Relaxed structures from a DFT study of gaseous SnMe3(NH2); name: amidotrimethyltin

They can include metastable forms and fragments. An ion may have rearranged or come apart. Learned potentials proposed many of the starting structures.

The neutral form of SnMe3(NH2) (3 C, 11 H, 1 N and 1 Sn atoms, singlet), relaxed in ωB97X-D3(BJ):
16
pbc="F F F"
Sn 0.078 -0.079 -0.035
C 0.436 1.387 -1.535
H 0.488 0.911 -2.524
H 1.389 1.906 -1.348
H -0.367 2.139 -1.549
C -0.015 0.831 1.897
H -0.857 1.538 1.955
H -0.15 0.067 2.677
H 0.913 1.382 2.109
C -1.676 -1.224 -0.407
H -1.786 -2.018 0.348
H -1.618 -1.694 -1.399
H -2.574 -0.589 -0.371
N 1.626 -1.394 -0.187
H 1.572 -2.184 0.445
H 2.543 -0.981 -0.074

The cation of SnMe3(NH2) (3 C, 11 H, 1 N and 1 Sn atoms, charge +1, doublet), relaxed in ωB97X-D3(BJ):
16
pbc="F F F"
Sn 0.03 0.008 -0.235
C 0.316 2.093 -0.373
H 0.552 2.345 -1.418
H -0.596 2.632 -0.081
H 1.157 2.411 0.259
C -1.782 -0.81 -0.925
H -1.766 -0.84 -2.025
H -1.91 -1.837 -0.555
H -2.634 -0.19 -0.61
C 1.756 -1.204 -0.264
H 1.524 -2.222 0.079
H 2.124 -1.26 -1.3
H 2.547 -0.769 0.362
N -0.372 -0.1 1.974
H -1.202 -0.512 2.41
H 0.254 0.256 2.703

The anion of SnMe3(NH2) (3 C, 11 H, 1 N and 1 Sn atoms, charge -1, doublet), relaxed in ωB97X-D3(BJ):
16
pbc="F F F"
Sn 0.444 -0.25 0.289
C 0.568 1.293 -1.249
H 0.759 0.827 -2.23
H 1.376 2.014 -1.04
H -0.383 1.853 -1.297
C -0.363 1.115 1.913
H -1.238 1.659 1.508
H -0.672 0.525 2.792
H 0.408 1.841 2.222
C -1.465 -1.197 -0.177
H -1.798 -1.867 0.635
H -1.37 -1.788 -1.103
H -2.242 -0.425 -0.32
N 1.657 -1.709 -0.852
H 1.707 -2.544 -0.267
H 2.612 -1.347 -0.824
